Relaxed structures from a DFT study of Ru(Me-amd) adsorbed on Ru(0001)

They can include metastable forms and reference structures, such as a clean host or a free molecule. Learned potentials proposed many of the starting structures, and made any amorphous part.

A slab (C4H9N2Ru65), relaxed in rev-vdW-DF2 with the first 32 atoms held:
80
Lattice="10.8425 0 0 -5.4212 9.3898 0 0 0 25" pbc="T T F"
Ru 0 1.565 6
Ru 2.711 1.565 6
Ru 5.421 1.565 6
Ru 8.132 1.565 6
Ru -1.355 3.912 6
Ru 1.355 3.912 6
Ru 4.066 3.912 6
Ru 6.777 3.912 6
Ru -2.711 6.26 6
Ru 0 6.26 6
Ru 2.711 6.26 6
Ru 5.421 6.26 6
Ru -4.066 8.607 6
Ru -1.355 8.607 6
Ru 1.355 8.607 6
Ru 4.066 8.607 6
Ru 1.355 0.783 8.138
Ru 4.066 0.783 8.138
Ru 6.777 0.783 8.138
Ru 9.487 0.783 8.138
Ru 0 3.13 8.138
Ru 2.711 3.13 8.138
Ru 5.421 3.13 8.138
Ru 8.132 3.13 8.138
Ru -1.355 5.477 8.138
Ru 1.355 5.477 8.138
Ru 4.066 5.477 8.138
Ru 6.777 5.477 8.138
Ru -2.711 7.825 8.138
Ru 0 7.825 8.138
Ru 2.711 7.825 8.138
Ru 5.421 7.825 8.138
Ru -0.003 1.547 10.255
Ru 2.71 1.559 10.264
Ru 5.428 1.562 10.262
Ru 8.143 1.57 10.282
Ru -1.347 3.909 10.283
Ru 1.358 3.915 10.261
Ru 4.076 3.908 10.265
Ru 6.79 3.905 10.28
Ru -2.713 6.257 10.251
Ru 0.001 6.252 10.262
Ru 2.714 6.258 10.273
Ru 5.422 6.258 10.276
Ru -4.059 8.607 10.262
Ru -1.358 8.603 10.261
Ru 1.363 8.607 10.264
Ru 4.065 8.598 10.27
Ru 1.373 0.796 12.325
Ru 4.065 0.777 12.325
Ru 6.736 0.774 12.316
Ru 2.71 3.13 12.328
Ru 5.411 3.12 12.322
Ru 4.06 5.466 12.327
Ru 6.754 5.504 12.321
Ru -2.704 7.814 12.336
Ru -0.006 7.833 12.332
Ru 2.689 7.797 12.319
Ru 5.437 7.809 12.32
Ru 9.472 0.762 12.409
Ru 0.15 3.05 12.371
Ru 1.347 5.482 12.362
Ru -1.356 5.641 12.394
Ru 8.039 3.065 12.458
Ru -1.047 4.048 14.098
N 9.258 0.828 14.514
N 8.121 2.882 14.617
H 5.35 8.78 14.674
H 6.995 4.637 14.877
C 8.513 1.673 15.197
C 4.46 9.105 15.24
H 6.126 3.156 15.332
H 3.778 8.24 15.312
C 7.109 3.659 15.364
H 10.219 0.015 16.244
H 7.407 3.826 16.412
C 8.019 1.358 16.585
H 6.927 1.486 16.621
H 8.239 0.326 16.867
H 8.453 2.03 17.341

A slab (C4H9N2Ru65), relaxed in rev-vdW-DF2 with the first 32 atoms held:
80
Lattice="10.8425 0 0 -5.4212 9.3898 0 0 0 25" pbc="T T F"
Ru 0 1.565 6
Ru 2.711 1.565 6
Ru 5.421 1.565 6
Ru 8.132 1.565 6
Ru -1.355 3.912 6
Ru 1.355 3.912 6
Ru 4.066 3.912 6
Ru 6.777 3.912 6
Ru -2.711 6.26 6
Ru 0 6.26 6
Ru 2.711 6.26 6
Ru 5.421 6.26 6
Ru -4.066 8.607 6
Ru -1.355 8.607 6
Ru 1.355 8.607 6
Ru 4.066 8.607 6
Ru 1.355 0.783 8.138
Ru 4.066 0.783 8.138
Ru 6.777 0.783 8.138
Ru 9.487 0.783 8.138
Ru 0 3.13 8.138
Ru 2.711 3.13 8.138
Ru 5.421 3.13 8.138
Ru 8.132 3.13 8.138
Ru -1.355 5.477 8.138
Ru 1.355 5.477 8.138
Ru 4.066 5.477 8.138
Ru 6.777 5.477 8.138
Ru -2.711 7.825 8.138
Ru 0 7.825 8.138
Ru 2.711 7.825 8.138
Ru 5.421 7.825 8.138
Ru 4.057 3.919 10.249
Ru 0.004 1.558 10.268
Ru 2.716 1.558 10.267
Ru 5.432 1.552 10.269
Ru 8.127 1.56 10.27
Ru -1.345 3.918 10.251
Ru 1.361 3.906 10.259
Ru 6.785 3.907 10.273
Ru -2.709 6.251 10.268
Ru 0.01 6.262 10.277
Ru 2.714 6.257 10.281
Ru 5.425 6.252 10.265
Ru -4.066 8.601 10.266
Ru -1.347 8.601 10.264
Ru 1.354 8.617 10.283
Ru 4.072 8.603 10.266
Ru 1.36 0.776 12.327
Ru 4.043 0.773 12.334
Ru 9.531 0.785 12.329
Ru -0.008 3.132 12.328
Ru 2.721 3.131 12.331
Ru 5.263 3.06 12.349
Ru 1.352 5.445 12.326
Ru -1.339 5.489 12.338
Ru 4.066 5.48 12.336
Ru -2.719 7.813 12.334
Ru -0.037 7.81 12.32
Ru 2.727 7.817 12.327
Ru 5.432 7.815 12.335
Ru 8.286 3.066 12.368
Ru 6.783 5.615 12.394
Ru 6.778 0.766 12.513
Ru 6.777 3.696 14.015
H 2.743 8.176 14.359
N 6.861 0.439 14.634
H 1.057 7.72 14.842
C 1.854 8.475 14.984
N 6.347 2.523 15.588
C 6.417 1.183 15.657
H 2.25 8.397 16.011
H 5.817 4.362 16.427
C 5.742 3.291 16.674
H 4.67 3.06 16.799
H 0.248 8.867 16.768
C 5.965 0.516 16.939
H 5.097 1.044 17.352
H 6.262 3.137 17.634
H 6.755 0.533 17.707

A slab (C4H9N2Ru65), relaxed in rev-vdW-DF2 with the first 32 atoms held:
80
Lattice="10.8425 0 0 -5.4212 9.3898 0 0 0 25" pbc="T T F"
Ru 0 1.565 6
Ru 2.711 1.565 6
Ru 5.421 1.565 6
Ru 8.132 1.565 6
Ru -1.355 3.912 6
Ru 1.355 3.912 6
Ru 4.066 3.912 6
Ru 6.777 3.912 6
Ru -2.711 6.26 6
Ru 0 6.26 6
Ru 2.711 6.26 6
Ru 5.421 6.26 6
Ru -4.066 8.607 6
Ru -1.355 8.607 6
Ru 1.355 8.607 6
Ru 4.066 8.607 6
Ru 1.355 0.783 8.138
Ru 4.066 0.783 8.138
Ru 6.777 0.783 8.138
Ru 9.487 0.783 8.138
Ru 0 3.13 8.138
Ru 2.711 3.13 8.138
Ru 5.421 3.13 8.138
Ru 8.132 3.13 8.138
Ru -1.355 5.477 8.138
Ru 1.355 5.477 8.138
Ru 4.066 5.477 8.138
Ru 6.777 5.477 8.138
Ru -2.711 7.825 8.138
Ru 0 7.825 8.138
Ru 2.711 7.825 8.138
Ru 5.421 7.825 8.138
Ru 2.721 6.239 10.241
Ru 1.347 8.624 10.236
Ru 0.006 1.546 10.279
Ru 2.728 1.568 10.274
Ru 5.44 1.56 10.29
Ru 8.137 1.558 10.274
Ru -1.358 3.92 10.258
Ru 1.363 3.908 10.262
Ru 4.074 3.902 10.278
Ru 6.777 3.92 10.257
Ru -2.709 6.263 10.258
Ru 0.003 6.262 10.263
Ru 5.42 6.275 10.278
Ru -4.065 8.619 10.253
Ru -1.347 8.608 10.263
Ru 4.074 8.614 10.287
Ru 1.4 0.79 12.335
Ru 4.054 0.769 12.335
Ru 0.043 3.149 12.305
Ru 2.716 3.135 12.33
Ru 5.404 3.14 12.323
Ru 8.181 3.155 12.346
Ru -1.352 5.504 12.315
Ru 1.357 5.476 12.322
Ru 4.078 5.47 12.344
Ru 6.779 5.503 12.329
Ru 2.566 7.709 12.314
Ru -2.738 7.825 12.335
Ru -0.014 7.801 12.325
Ru 5.521 7.774 12.417
Ru 9.502 0.938 12.479
Ru 6.759 0.79 12.553
N 8.714 2.12 14.073
Ru 3.819 8.408 14.083
C 7.447 1.569 14.475
N 7.434 0.184 14.566
H -0.324 2.98 14.765
H 6.68 3.464 15.143
C -1.294 2.641 15.167
H 1.022 7.853 15.235
H 0.018 9.321 15.312
H 5.555 2.113 15.39
C 6.612 2.403 15.422
C 1.038 8.93 15.458
H -1.777 3.5 15.661
H 9.746 1.844 15.908
H 6.971 2.284 16.462
H 1.339 9.077 16.51

A slab (C4H9N2Ru65), relaxed in rev-vdW-DF2 with the first 32 atoms held:
80
Lattice="10.8425 0 0 -5.4212 9.3898 0 0 0 25" pbc="T T F"
Ru 0 1.565 6
Ru 2.711 1.565 6
Ru 5.421 1.565 6
Ru 8.132 1.565 6
Ru -1.355 3.912 6
Ru 1.355 3.912 6
Ru 4.066 3.912 6
Ru 6.777 3.912 6
Ru -2.711 6.26 6
Ru 0 6.26 6
Ru 2.711 6.26 6
Ru 5.421 6.26 6
Ru -4.066 8.607 6
Ru -1.355 8.607 6
Ru 1.355 8.607 6
Ru 4.066 8.607 6
Ru 1.355 0.783 8.138
Ru 4.066 0.783 8.138
Ru 6.777 0.783 8.138
Ru 9.487 0.783 8.138
Ru 0 3.13 8.138
Ru 2.711 3.13 8.138
Ru 5.421 3.13 8.138
Ru 8.132 3.13 8.138
Ru -1.355 5.477 8.138
Ru 1.355 5.477 8.138
Ru 4.066 5.477 8.138
Ru 6.777 5.477 8.138
Ru -2.711 7.825 8.138
Ru 0 7.825 8.138
Ru 2.711 7.825 8.138
Ru 5.421 7.825 8.138
Ru 0.007 1.563 10.283
Ru 2.713 1.562 10.283
Ru 5.419 1.565 10.257
Ru 8.139 1.56 10.263
Ru -1.35 3.912 10.264
Ru 1.359 3.903 10.281
Ru 4.074 3.91 10.265
Ru 6.779 3.908 10.264
Ru -2.704 6.259 10.266
Ru 0.009 6.257 10.266
Ru 2.71 6.25 10.258
Ru 5.425 6.257 10.266
Ru -4.058 8.605 10.266
Ru -1.35 8.607 10.266
Ru 1.365 8.601 10.276
Ru 4.067 8.608 10.266
Ru 1.354 0.772 12.336
Ru 4.059 0.787 12.339
Ru 9.5 0.783 12.347
Ru -0.008 3.13 12.334
Ru 2.719 3.136 12.335
Ru 5.426 3.127 12.336
Ru 8.126 3.13 12.329
Ru -1.348 5.491 12.33
Ru 1.361 5.454 12.339
Ru 4.065 5.48 12.336
Ru 6.784 5.474 12.324
Ru -2.702 7.822 12.335
Ru 5.425 7.825 12.335
Ru 6.779 0.926 12.378
Ru -0.104 7.759 12.378
Ru 2.814 7.755 12.396
Ru 1.479 8.654 14.122
H -1.742 7.886 15.419
H -0.81 6.371 15.483
H 8.553 1.902 15.634
H 6.87 2.477 15.557
N 0.351 8.07 15.783
N 7.148 0.385 15.855
C -0.906 7.369 15.931
C 7.55 1.762 16.058
C 0.568 9.281 16.319
H 4.303 1.175 16.529
H -1.163 7.249 16.997
H 7.592 2.003 17.134
C 5.018 0.637 17.176
H 5.525 1.377 17.805
H -0.979 9.342 17.81

A slab (C4H9N2Ru65), relaxed in rev-vdW-DF2 with the first 32 atoms held:
80
Lattice="10.8425 0 0 -5.4212 9.3898 0 0 0 25" pbc="T T F"
Ru 0 1.565 6
Ru 2.711 1.565 6
Ru 5.421 1.565 6
Ru 8.132 1.565 6
Ru -1.355 3.912 6
Ru 1.355 3.912 6
Ru 4.066 3.912 6
Ru 6.777 3.912 6
Ru -2.711 6.26 6
Ru 0 6.26 6
Ru 2.711 6.26 6
Ru 5.421 6.26 6
Ru -4.066 8.607 6
Ru -1.355 8.607 6
Ru 1.355 8.607 6
Ru 4.066 8.607 6
Ru 1.355 0.783 8.138
Ru 4.066 0.783 8.138
Ru 6.777 0.783 8.138
Ru 9.487 0.783 8.138
Ru 0 3.13 8.138
Ru 2.711 3.13 8.138
Ru 5.421 3.13 8.138
Ru 8.132 3.13 8.138
Ru -1.355 5.477 8.138
Ru 1.355 5.477 8.138
Ru 4.066 5.477 8.138
Ru 6.777 5.477 8.138
Ru -2.711 7.825 8.138
Ru 0 7.825 8.138
Ru 2.711 7.825 8.138
Ru 5.421 7.825 8.138
Ru 0.007 1.563 10.283
Ru 2.714 1.559 10.264
Ru 5.435 1.563 10.254
Ru 8.143 1.564 10.282
Ru -1.347 3.902 10.28
Ru 1.361 3.911 10.266
Ru 4.072 3.908 10.264
Ru 6.781 3.91 10.262
Ru -2.7 6.25 10.255
Ru -0.003 6.258 10.27
Ru 2.717 6.258 10.264
Ru 5.427 6.258 10.266
Ru -4.058 8.606 10.263
Ru -1.352 8.602 10.275
Ru 1.359 8.609 10.266
Ru 4.071 8.604 10.267
Ru 1.355 0.776 12.349
Ru 6.796 0.795 12.338
Ru 9.492 0.772 12.335
Ru 0.015 3.135 12.334
Ru 2.719 3.128 12.33
Ru 5.42 3.13 12.332
Ru 8.128 3.133 12.335
Ru -1.359 5.453 12.34
Ru 1.347 5.492 12.329
Ru 4.067 5.474 12.327
Ru 6.774 5.478 12.334
Ru 2.702 7.825 12.333
Ru 5.418 7.822 12.336
Ru 4.072 0.924 12.378
Ru -2.816 7.75 12.401
Ru 0.097 7.763 12.373
Ru -1.481 8.66 14.125
H 1.753 7.872 15.384
H 0.804 6.37 15.478
H 2.332 1.94 15.638
H 4.022 2.492 15.55
N -0.332 8.086 15.774
N 3.718 0.405 15.858
C 0.917 7.372 15.914
C 3.335 1.787 16.057
C -0.541 9.298 16.311
H 6.506 1.266 16.5
H 1.187 7.26 16.978
H 3.302 2.032 17.133
C 5.858 0.659 17.156
H 1.08 9.368 17.727
H 5.347 1.341 17.846
